Relaxed structures: P42/mnm SnO2(110) on Pm-3m CsHgF3(100)

2 cells of SnO2(110) on 2 of CsHgF3(100), with [1-10] along [011]; the film is strained by +0.9% and −3.8% in the plane and −0.1% along its normal. The learned potential PET-MAD placed the film on the substrate, for up to three pairs of terminations. DFT then relaxed up to 6 Å on each side of the interface, with the rest of the substrate held and the rest of the film rigid, and the same atoms of each slab alone.

The interface (10 Cs, 30 F, 10 Hg, 48 O and 24 Sn atoms), relaxed in r2SCAN+rVV10:
122
Lattice="4.5725 4.5725 0 -4.5725 4.5725 0 0 0 56" pbc="T T F"
F 2.279 2.288 7.161
F 2.279 6.86 7.161
Cs -0.005 4.571 7.372
Cs 4.567 4.571 7.372
Hg -2.289 2.289 9.404
Hg 2.284 2.289 9.404
F -0.003 2.275 9.455
F -2.294 4.574 9.456
F 2.279 4.574 9.456
F -0.003 6.847 9.455
Cs -0.004 4.569 11.745
Cs 4.569 4.569 11.745
F -2.288 6.856 11.695
F 2.284 6.856 11.695
Hg -2.286 2.286 13.982
F 0 2.286 13.982
Hg 2.286 2.286 13.982
F -2.286 4.572 13.982
F 2.286 4.572 13.982
F 0 6.859 13.982
Cs 0 0 16.269
F -2.286 2.286 16.269
F 2.286 2.286 16.269
Cs 0 4.572 16.269
Hg -2.286 2.286 18.555
F 0 2.286 18.555
Hg 2.286 2.286 18.555
F -2.286 4.572 18.555
F 2.286 4.572 18.555
F 0 6.859 18.555
Cs 0 0 20.841
F -2.286 2.286 20.841
F 2.286 2.286 20.841
Cs 0 4.572 20.841
Hg -2.286 2.286 23.127
F 0 2.286 23.127
Hg 2.286 2.286 23.127
F -2.286 4.572 23.127
F 2.286 4.572 23.127
F 0 6.859 23.127
Cs 4.518 4.518 25.217
Cs 0.054 4.627 25.216
F 2.498 2.502 25.46
F 2.07 6.646 25.462
F -0.002 2.287 26.744
F -2.286 4.576 26.743
Hg 2.036 2.04 27.649
Hg -2.041 2.536 27.648
F 3.496 3.502 28.675
F 1.067 5.647 28.674
O 1.141 1.148 29.423
O -1.154 3.426 29.423
Sn -0.006 2.287 30.698
Sn 3.446 3.453 30.715
O 1.417 3.685 30.673
Sn -2.292 4.574 30.698
O 3.143 5.463 30.675
Sn 1.114 5.694 30.715
O -0.895 5.997 30.673
O 0.883 7.723 30.675
O 1.118 1.125 32.025
O -1.129 3.451 32.025
O 3.43 3.438 32.755
O 1.129 5.71 32.755
Sn 1.133 1.141 34.062
O -0.894 1.407 34.067
O 0.881 3.169 34.067
Sn -1.145 3.435 34.062
O -3.173 3.687 34.067
Sn 2.28 4.574 34.067
O -1.411 5.462 34.066
Sn -0.006 6.861 34.067
O 3.423 3.431 35.366
O 1.137 5.717 35.366
O 1.138 1.146 36.106
O -1.148 3.432 36.106
Sn -0.004 2.291 37.415
Sn 3.424 3.435 37.415
O 1.401 3.692 37.415
Sn -2.291 4.577 37.415
O 3.16 5.464 37.413
Sn 1.138 5.721 37.415
O -0.886 5.978 37.415
O 0.874 7.75 37.413
O 1.137 1.145 38.723
O -1.149 3.431 38.723
O 3.424 3.432 39.463
O 1.138 5.718 39.463
Sn 1.138 1.148 40.772
O -0.886 1.405 40.772
O 0.874 3.178 40.769
Sn -1.149 3.435 40.772
O -3.172 3.692 40.772
Sn 2.282 4.577 40.772
O -1.412 5.464 40.769
Sn -0.004 6.863 40.772
O 3.423 3.431 42.079
O 1.137 5.717 42.079
O 1.138 1.146 42.82
O -1.148 3.432 42.82
Sn 0.002 2.297 44.069
O 1.401 3.696 44.062
Sn -2.284 4.583 44.069
O -0.886 5.982 44.062
Sn 3.42 3.429 44.179
O 3.175 5.469 44.177
Sn 1.133 5.715 44.179
O 0.888 7.755 44.177
O 1.196 1.204 45.382
O -1.09 3.49 45.382
O 3.334 3.339 46.224
O 1.048 5.625 46.224
Sn 1.156 1.166 47.365
O -0.853 1.444 47.437
Sn -1.13 3.453 47.365
O -3.139 3.73 47.437
Sn 2.289 4.582 47.681
Sn 0.002 6.868 47.681
O 0.835 3.13 47.833
O -1.452 5.416 47.833
O 3.528 3.535 48.829
O 1.242 5.821 48.829

The strained slab of P42/mnm SnO2(110) alone (48 O and 24 Sn atoms), relaxed in r2SCAN+rVV10:
72
Lattice="4.5725 4.5725 0 -4.5725 4.5725 0 0 0 33.6" pbc="T T F"
O 1.265 1.273 7.066
O -1.023 3.558 7.067
O 3.125 5.42 8.058
O 0.838 7.706 8.059
Sn 0.006 2.3 8.211
Sn -2.28 4.587 8.211
Sn 3.443 3.452 8.533
O 1.434 3.729 8.496
Sn 1.157 5.739 8.533
O -0.852 6.015 8.496
O 1.041 1.049 9.673
O -1.245 3.335 9.672
O 3.493 3.501 10.507
O 1.206 5.788 10.507
Sn 1.135 1.143 11.711
O 0.892 3.187 11.711
Sn -1.151 3.429 11.711
O -1.394 5.473 11.71
O -0.884 1.411 11.835
O -3.17 3.697 11.835
Sn 2.291 4.586 11.823
Sn 0.005 6.872 11.823
O 3.425 3.434 13.073
O 1.139 5.72 13.073
O 1.139 1.148 13.813
O -1.147 3.434 13.813
Sn -0.002 2.293 15.122
Sn 3.426 3.437 15.122
O 1.402 3.694 15.122
Sn -2.289 4.579 15.122
O 3.162 5.466 15.12
Sn 1.139 5.723 15.122
O -0.884 5.98 15.122
O 0.876 7.752 15.12
O 1.139 1.147 16.43
O -1.148 3.433 16.43
O 3.426 3.434 17.17
O 1.139 5.721 17.17
Sn 1.139 1.151 18.479
O -0.884 1.408 18.479
O 0.876 3.18 18.476
Sn -1.147 3.437 18.479
O -3.17 3.694 18.479
Sn 2.284 4.579 18.479
O -1.41 5.466 18.476
Sn -0.002 6.865 18.479
O 3.425 3.434 19.786
O 1.139 5.72 19.786
O 1.139 1.148 20.527
O -1.147 3.434 20.527
Sn 0.004 2.299 21.776
O 1.402 3.699 21.768
Sn -2.282 4.585 21.776
O -0.884 5.985 21.768
Sn 3.421 3.431 21.886
O 3.176 5.472 21.884
Sn 1.135 5.717 21.886
O 0.89 7.758 21.884
O 1.198 1.207 23.089
O -1.088 3.493 23.089
O 3.336 3.341 23.93
O 1.049 5.627 23.93
Sn 1.158 1.169 25.072
O -0.851 1.446 25.144
Sn -1.128 3.455 25.072
O -3.138 3.732 25.144
Sn 2.29 4.584 25.389
Sn 0.004 6.871 25.389
O 0.836 3.132 25.54
O -1.45 5.418 25.54
O 3.53 3.537 26.536
O 1.244 5.823 26.536

The interface (10 Cs, 30 F, 10 Hg, 48 O and 24 Sn atoms), relaxed in r2SCAN+rVV10:
122
Lattice="4.5725 4.5725 0 -4.5725 4.5725 0 0 0 56" pbc="T T F"
F -0.002 2.28 6.903
Hg 2.282 2.286 6.886
F -2.292 4.573 6.898
F 2.281 4.573 6.898
F -0.002 6.853 6.903
Hg 2.282 6.859 6.886
Cs -0.004 4.569 9.141
Cs 4.569 4.569 9.141
F -2.288 6.853 9.206
F 2.285 6.853 9.206
Hg -2.286 2.286 11.478
F 0 2.286 11.478
Hg 2.286 2.286 11.478
F -2.286 4.572 11.478
F 2.286 4.572 11.478
F 0 6.859 11.478
Cs 0 0 13.764
F -2.286 2.286 13.764
F 2.286 2.286 13.764
Cs 0 4.572 13.764
Hg -2.286 2.286 16.05
F 0 2.286 16.05
Hg 2.286 2.286 16.05
F -2.286 4.572 16.05
F 2.286 4.572 16.05
F 0 6.859 16.05
Cs 0 0 18.337
F -2.286 2.286 18.337
F 2.286 2.286 18.337
Cs 0 4.572 18.337
Hg -2.286 2.286 20.623
F 0 2.286 20.623
Hg 2.286 2.286 20.623
F -2.286 4.572 20.623
F 2.286 4.572 20.623
F 0 6.859 20.623
F -2.246 2.313 22.909
Cs -4.56 4.572 22.866
Cs 0.005 4.564 22.865
F -2.307 6.823 22.903
F 2.298 4.559 25.012
F 0.012 6.847 25.014
F 0.024 2.278 25.138
F -2.261 4.571 25.139
Hg 2.288 6.835 25.198
Hg -2.252 6.868 25.217
Cs -0.025 4.509 27.18
Cs -4.498 4.61 27.175
F 2.097 6.642 27.41
F -2.038 7.088 27.452
O 0.066 2.234 29.586
O -2.211 4.539 29.587
O -0.289 8.734 30.608
Sn -1.144 3.314 30.747
O 1.996 6.455 30.718
O 0.301 4.751 30.845
Sn -3.411 5.619 30.757
Sn 2.307 4.472 31.039
Sn 0.012 6.755 31.039
O -1.99 7.041 30.984
O -0.05 2.118 32.202
O -2.334 4.407 32.202
O 2.334 4.504 33.018
O 0.05 6.785 33.018
Sn 0.008 2.174 34.242
Sn -2.278 4.461 34.242
O -2.015 2.437 34.333
O -0.238 4.214 34.251
O -4.303 4.721 34.326
Sn 1.16 5.613 34.343
O -2.527 6.498 34.26
Sn -1.129 7.896 34.34
O 2.295 4.461 35.594
O 0.009 6.748 35.594
O 0.01 2.176 36.334
O -2.276 4.462 36.334
Sn -1.132 3.321 37.643
Sn 2.296 4.465 37.642
O 0.273 4.722 37.642
Sn -3.418 5.607 37.643
O 2.033 6.494 37.64
Sn 0.01 6.751 37.642
O -2.013 7.008 37.642
O -0.254 8.78 37.64
O 0.009 2.175 38.95
O -2.277 4.461 38.95
O 2.296 4.462 39.691
O 0.01 6.748 39.691
Sn 0.01 2.179 40.999
O -2.013 2.436 40.999
O -0.254 4.208 40.997
Sn -2.276 4.465 40.999
O -4.3 4.722 40.999
Sn 1.154 5.607 40.999
O -2.54 6.494 40.997
Sn -1.132 7.893 40.999
O 2.295 4.461 42.307
O 0.009 6.748 42.307
O 0.01 2.176 43.047
O -2.276 4.462 43.047
Sn -1.125 3.327 44.297
O 0.273 4.726 44.289
Sn -3.412 5.613 44.297
O -2.014 7.013 44.289
Sn 2.292 4.459 44.407
O 2.047 6.5 44.405
Sn 0.006 6.745 44.407
O -0.239 8.786 44.405
O 0.068 2.234 45.61
O -2.218 4.521 45.61
O 2.206 4.369 46.451
O -0.08 6.655 46.451
Sn 0.029 2.196 47.593
Sn -2.258 4.483 47.593
O -1.981 2.474 47.664
O -4.267 4.76 47.664
Sn 1.161 5.612 47.909
Sn -1.125 7.899 47.909
O -0.293 4.16 48.061
O -2.58 6.446 48.061
O 2.4 4.565 49.057
O 0.114 6.851 49.057
